Relaxed surfaces of Sr2ScAlO5 (Ima2)

Miller indices refer to the conventional cell with roughly a = 15.0 Å, b = 5.8 Å, c = 5.6 Å. A slab's termination, or an adsorbate's site, needn't be the most stable one. Unless it was free, the lattice is the bulk crystal's, which may come from another functional.

A (211) slab (6 Al, 30 O, 6 Sc and 12 Sr atoms), relaxed in r2SCAN with the first 18 atoms held:
54
Lattice="8.1802 0 0 -0.1635 8.4505 0 0 0 25.362" pbc="T T F"
O 4.028 7.292 11.277
O 1.605 3.229 11.387
Sc 1.98 7.471 11.357
Sc 6.07 7.471 11.357
O -0.062 7.633 11.466
O 5.985 1.09 12.124
Sr -0.073 5.026 12.275
Sr 4.168 4.956 12.402
O 2.483 0.817 12.619
Al 1.748 2.363 12.954
O 2.046 6.313 13.05
O 6.136 6.654 13.238
O 0.083 2.036 13.546
Al 6.468 2.07 13.484
O 5.985 3.743 13.59
Sr 4.017 7.995 13.916
Sr 0.078 7.925 14.043
O 2.483 3.47 14.085
O 4.104 0.819 7.65
O -0.009 0.641 7.655
Sc 6.146 1.142 7.935
Sc 2.004 1.209 7.919
O 5.696 5.462 8.036
O 1.698 2.955 8.668
Sr 7.766 6.652 8.734
Sr 3.922 6.915 8.728
O 6.23 2.691 9.171
Al 5.622 4.357 9.366
O 5.974 8.303 9.423
O 2.137 0.219 9.607
Al 2.212 4.063 9.906
O 1.687 5.737 9.931
O 3.98 4.038 10.058
Sr -0.026 1.515 10.366
Sr 4.182 1.498 10.502
O 6.383 5.388 10.625
O 0.076 5.437 14.895
Sc 2.107 5.364 14.944
Sc 6.223 5.407 14.921
O 5.806 1.287 14.968
O 4.129 5.607 14.99
Sr 4.249 3.116 15.81
O 1.962 7.669 15.822
O 6.284 7.143 16.029
Sr 0.231 2.958 16.42
Al 6.151 0.344 16.466
Al 2.846 0.451 16.756
O 6.137 4.438 16.772
O 2.382 2.031 16.871
O 2.058 5.053 16.958
O 4.493 0.139 17.171
O 7.61 0.811 17.23
Sr 0.11 6.564 17.198
Sr 4.306 6.047 17.332

A (010) slab (8 Al, 40 O, 8 Sc and 16 Sr atoms), relaxed in r2SCAN:
72
Lattice="5.6675 0 0 0 14.793 0 0 0 27.2237" pbc="T T F"
O 1.021 7.443 8.109
O 1.021 14.746 8.109
O 4.805 3.698 8.315
Al 3.23 3.698 8.896
O 3.066 9.544 8.878
O 3.066 12.645 8.878
Sc 2.63 7.535 9.156
Sr 5.577 9.149 9.183
Sr 5.577 13.041 9.183
Sc 2.63 14.655 9.156
Sr 0.107 1.77 9.291
Sr 0.107 5.627 9.291
O 2.627 2.182 9.431
O 2.627 5.214 9.431
Al 2.797 11.095 9.626
O 1.146 11.095 10.366
O 4.361 7.463 10.488
O 4.361 14.727 10.488
O 1.569 7.626 10.829
O 1.569 14.564 10.829
O 3.968 11.095 10.998
Al 5.604 11.095 11.709
O 0.027 2.186 11.776
O 0.027 5.211 11.776
Sr 2.859 1.661 11.955
Sr 2.859 5.735 11.955
Sc 0.005 0.041 12.132
Sc 0.005 7.356 12.132
Sr 2.879 9.117 12.268
Sr 2.879 13.072 12.268
O 0.07 9.565 12.525
O 0.07 12.624 12.525
Al 0.241 3.698 12.621
O 1.947 3.698 13.209
O 4.165 0.181 13.504
O 4.165 7.215 13.504
O 1.331 0.181 13.72
O 1.331 7.215 13.72
O 4.781 3.698 14.015
Al 3.074 3.698 14.603
O 2.904 9.565 14.699
O 2.904 12.624 14.699
Sr 0.045 9.117 14.956
Sr 0.045 13.072 14.956
Sc 2.838 0.041 15.092
Sc 2.838 7.356 15.092
Sr 0.025 1.661 15.268
Sr 0.025 5.735 15.268
O 2.861 2.186 15.448
O 2.861 5.211 15.448
Al 2.77 11.095 15.515
O 1.134 11.095 16.226
O 4.402 7.626 16.394
O 4.402 14.564 16.394
O 1.528 7.463 16.735
O 1.528 14.727 16.735
O 3.98 11.095 16.857
Al 5.63 11.095 17.598
O 5.46 2.182 17.793
O 5.46 5.214 17.793
Sr 2.941 1.77 17.932
Sr 2.941 5.627 17.932
Sr 2.744 9.149 18.041
Sr 2.744 13.041 18.041
Sc 5.464 7.535 18.068
Sc 5.464 14.655 18.068
Al 0.396 3.698 18.328
O 0.232 9.544 18.345
O 0.232 12.645 18.345
O 1.971 3.698 18.909
O 3.854 7.443 19.115
O 3.854 14.746 19.115

A (211) slab (6 Al, 30 O, 6 Sc and 12 Sr atoms), relaxed in r2SCAN with the first 18 atoms held:
54
Lattice="8.1802 0 0 -0.1635 8.4505 0 0 0 25.473" pbc="T T F"
O 5.985 1.09 11.277
Sr -0.073 5.026 11.428
Sr 4.168 4.956 11.555
O 2.483 0.817 11.772
Al 1.748 2.363 12.108
O 2.046 6.313 12.203
O 6.136 6.654 12.391
Al 6.468 2.07 12.637
O 0.083 2.036 12.699
O 5.985 3.743 12.743
Sr 4.017 7.995 13.069
O 2.483 3.47 13.238
Sr 0.078 7.925 13.196
O 0.101 5.316 14.007
O 5.859 1.253 14.117
Sc 2.143 5.494 14.088
Sc 6.233 5.494 14.088
O 4.191 5.657 14.196
O 0.889 3.726 7.881
Sr -0.103 6.331 8.188
Sr 3.91 6.813 8.171
O 6.075 2.405 8.384
O 6.12 7.825 8.463
O 2.303 0.05 8.637
Sr 0.093 1.568 8.751
Al 5.591 3.917 8.83
O 3.869 4.022 8.954
Al 2.062 4.106 9.065
O 1.894 5.798 9.391
Sr 4.115 1.394 9.607
O 6.353 5.216 9.599
O 1.677 3.161 10.518
O 4.093 7.323 10.465
O -0.035 7.507 10.535
Sc 1.981 7.547 10.523
Sc 6.129 7.636 10.499
O 1.824 7.538 14.821
Sr 4.154 2.964 15.009
Sr 0.178 2.961 15.096
O 6.602 7.261 15.391
Al 5.994 0.359 15.65
O 4.307 0.088 15.912
O 6.233 4.318 15.871
O 2.174 4.571 16.002
Al 2.58 0.032 16.236
O 2.079 1.748 16.296
O 6.696 1.56 16.699
Sr 4.127 6.056 16.749
Sr 0.281 6.158 16.693
Sc 2.169 3.31 17.523
Sc 6.334 3.266 17.529
O 2.167 7.345 17.517
O 4.221 3.619 17.773
O 0.155 3.798 17.829

A (110) slab (8 Al, 40 O, 8 Sc and 16 Sr atoms), relaxed in r2SCAN with the first 30 atoms held:
72
Lattice="8.4521 0 0 -3.8003 10.6789 0 0 0 26.3584" pbc="T T F"
Sr 7.082 2.524 11.165
Sr 5.182 7.863 11.165
Al 4.223 4.413 11.404
Al 2.323 9.752 11.404
O 5.783 5.161 11.627
O 3.883 10.501 11.627
O 1.239 1.96 11.749
O 0.28 4.627 11.725
O -0.661 7.3 11.749
O -1.62 9.966 11.725
Sr 3.578 1.277 12.648
Sr 1.678 6.616 12.648
O 3.131 4.217 12.75
O 1.23 9.557 12.75
Sc 1.1 3.425 13.179
Sc -0.8 8.764 13.179
O -0.974 2.756 13.609
O -2.874 8.096 13.609
Sr 0.536 0.194 13.71
Sr -1.364 5.534 13.71
O 1.918 2.202 14.609
O 0.977 4.875 14.633
O 0.018 7.541 14.609
O -0.923 10.214 14.633
O 4.825 1.812 14.731
O 2.925 7.152 14.731
Al 6.507 2.218 14.955
Al 4.607 7.557 14.955
Sr 3.584 4.287 15.194
Sr 1.684 9.626 15.194
Sc 5.222 7.923 7.939
O 5.232 1.935 8.043
O 3.411 7.33 8.028
Sr 6.962 0.256 8.224
Sr 5.364 4.31 8.498
O -2.182 6.81 9.031
O -3.131 9.457 9.005
O -0.098 1.58 9.276
O -1.008 4.133 9.281
O 0.824 6.554 9.341
O 2.756 0.898 9.386
Al 4.371 1.438 9.455
Al 2.523 6.813 9.474
Sr 1.351 3.505 9.655
Sr -0.313 8.919 9.856
O 5.304 0.022 10.114
O 3.367 5.339 10.089
Sc 1.043 0.424 10.391
Sc -0.788 5.742 10.366
O 4.535 2.797 10.644
O 2.665 8.092 10.748
O 5.382 6.036 15.603
O 7.27 0.775 15.711
Sc 3.037 1.082 15.976
Sc 1.1 6.459 15.983
O 4.718 8.859 16.222
O 6.545 3.448 16.286
Sr 0.624 3.255 16.503
Sr -1.027 8.64 16.715
Al 6.287 5.146 16.881
Al 4.49 10.527 16.9
O 1.289 0.754 16.996
O -0.589 5.816 16.996
O 1.331 8.061 17.09
O 0.388 10.611 17.07
O 3.514 2.754 17.346
O 2.379 5.318 17.335
Sr 5.687 1.35 17.89
Sr 3.297 7.901 18.072
O 5.239 5.106 18.312
O 3.513 10.29 18.308
Sc 3.512 4.287 18.417

A (011) slab (6 Al, 30 O, 6 Sc and 12 Sr atoms), relaxed in r2SCAN with the first 18 atoms held:
54
Lattice="8.1802 0 0 -4.0901 7.3965 0 0 0 26.0344" pbc="T T F"
O 6.312 2.183 11.787
O -1.869 5.214 11.787
Al 2.075 3.698 11.898
Sc 2.47 0 12.117
Sc 6.56 0 12.117
O 0.428 0.195 12.133
O 0.428 7.202 12.133
O 2.81 2.183 12.352
O 2.81 5.214 12.352
Al -1.385 3.698 12.503
O 0.41 3.698 12.574
Sr 4.507 1.696 14.103
Sr 4.507 5.7 14.103
O 6.626 0.195 14.158
Sr 0.568 1.696 14.248
O -1.994 3.698 14.194
Sr 0.568 5.7 14.248
O -1.554 7.202 14.158
Sc 2.371 0.109 8.03
O 2.114 2.105 7.963
O 2.114 5.291 7.963
Sc 2.371 7.288 8.03
O 4.414 0.123 8.109
Al 5.916 3.698 8.14
O -3.767 7.274 8.109
O 6.583 2.155 8.285
O -1.597 5.241 8.285
Al 2.546 3.698 8.481
O 4.306 3.698 8.759
Sr 0.282 1.717 9.82
Sr 0.282 5.68 9.82
O 2.409 0.148 10.083
Sr 4.512 1.623 10.087
Sr 4.512 5.774 10.087
O 2.409 7.249 10.083
O 1.841 3.698 10.162
O 2.373 2.139 16.018
Al -1.844 3.698 15.96
O 2.373 5.257 16.018
Sc 6.708 0.101 16.188
Sc -1.473 7.296 16.188
O 4.652 0.201 16.276
O -3.528 7.196 16.276
O -1.095 2.207 16.485
O -1.095 5.189 16.485
Al 2.879 3.698 16.638
O 4.679 3.698 16.667
Sr 0.789 1.758 18.035
Sr 0.789 5.639 18.035
Sr 4.583 1.6 18.195
Sr 4.583 5.797 18.195
O 2.58 0.086 18.343
O 2.365 3.698 18.333
O 2.58 7.311 18.343

A (411) slab (8 Al, 40 O, 8 Sc and 16 Sr atoms), relaxed in r2SCAN with the first 29 atoms held:
72
Lattice="8.1802 0 0 3.7632 11.0235 0 0 0 26.2566" pbc="T T F"
Al 1.748 1.141 11.644
Sr 7.944 9.187 11.639
O 4.028 6.348 11.657
Sr 4.004 9.079 11.736
Sc 6.07 6.491 11.791
Sc 10.16 6.491 11.791
Sr 8.107 3.88 11.865
O 8.118 6.61 11.946
Al 6.468 0.693 12.05
Sr 4.168 3.773 11.963
O 8.263 0.64 12.097
O 5.985 2.241 12.693
O 2.046 4.847 13.016
O 2.483 1.822 13.072
O 5.821 8.2 13.187
O 9.622 10.462 13.184
O 6.136 5.108 13.305
O 10.5 7.781 13.567
O 8.281 3.318 14.399
Sr 4.017 6.156 14.381
Al 9.765 9.135 14.386
Sc 2.143 3.461 14.533
Sc 6.233 3.461 14.533
Sr 8.258 6.049 14.478
Sr 4.181 0.85 14.608
Sr 8.421 0.743 14.705
O 4.191 3.58 14.688
O 8.099 8.633 14.84
Al 6.304 8.686 14.792
Sr 8.411 1.82 7.867
O 9.321 3.889 8.004
O 5.766 5.522 8.016
O 2.145 0.363 8.057
O 6.201 2.487 8.467
O 8.099 9.431 8.828
Sr 4.206 1.207 8.9
Al 5.635 4.058 8.944
Sr 7.828 6.28 8.944
O 3.844 9.337 8.96
Sr 4.062 6.718 9.114
Sc 5.93 9.771 9.059
Sc 10.034 9.597 9.322
O 3.903 3.726 9.417
Al 2.13 3.865 9.391
O 9.927 5.389 10.157
O 6.023 7.863 10.244
O 5.856 0.119 10.54
O 1.67 2.527 10.539
O 6.3 4.736 10.517
O 10.113 8.261 10.708
O 6.198 10.729 10.948
O 5.835 10.257 15.499
O 10.536 9.903 15.79
O 6.295 1.837 15.88
O 5.738 7.437 15.984
O 2.184 2.156 16.244
O 1.843 5.059 16.219
O 6.346 4.552 16.27
Sc 6.36 0.337 17.079
Sr 4.3 3.179 17.056
Sr 8.292 3.323 17.067
Al 5.954 6.027 17.116
Sc 2.293 0.271 17.326
O 4.38 0.573 17.439
Al 2.557 6.117 17.365
Sr 4.135 8.892 17.403
O 8.285 0.613 17.584
O 4.225 5.723 17.573
Sr 7.972 8.429 17.826
O 10.285 7.637 17.889
O 7.258 6.277 18.175
O 6.056 9.728 18.403
